Relaxed structures from a DFT study of gaseous AlH3; name: aluminium trihydride

They can include metastable forms and fragments. An ion may have rearranged or come apart. Learned potentials proposed many of the starting structures.

The cation of AlH3 (1 Al and 3 H atoms, charge +1, doublet), relaxed in ωB97X-D3(BJ):
4
pbc="F F F"
Al -0.061 -0.038 0.315
H 0.195 -0.739 -1.18
H -0.341 -0.235 1.819
H 0.206 1.012 -0.954

The anion of AlH3 (1 Al and 3 H atoms, charge -1, doublet), relaxed in ωB97X-D3(BJ):
4
pbc="F F F"
Al -0.101 0.286 0.194
H 0.349 0.839 -1.277
H 1.146 -0.415 0.985
H -1.394 -0.71 0.099
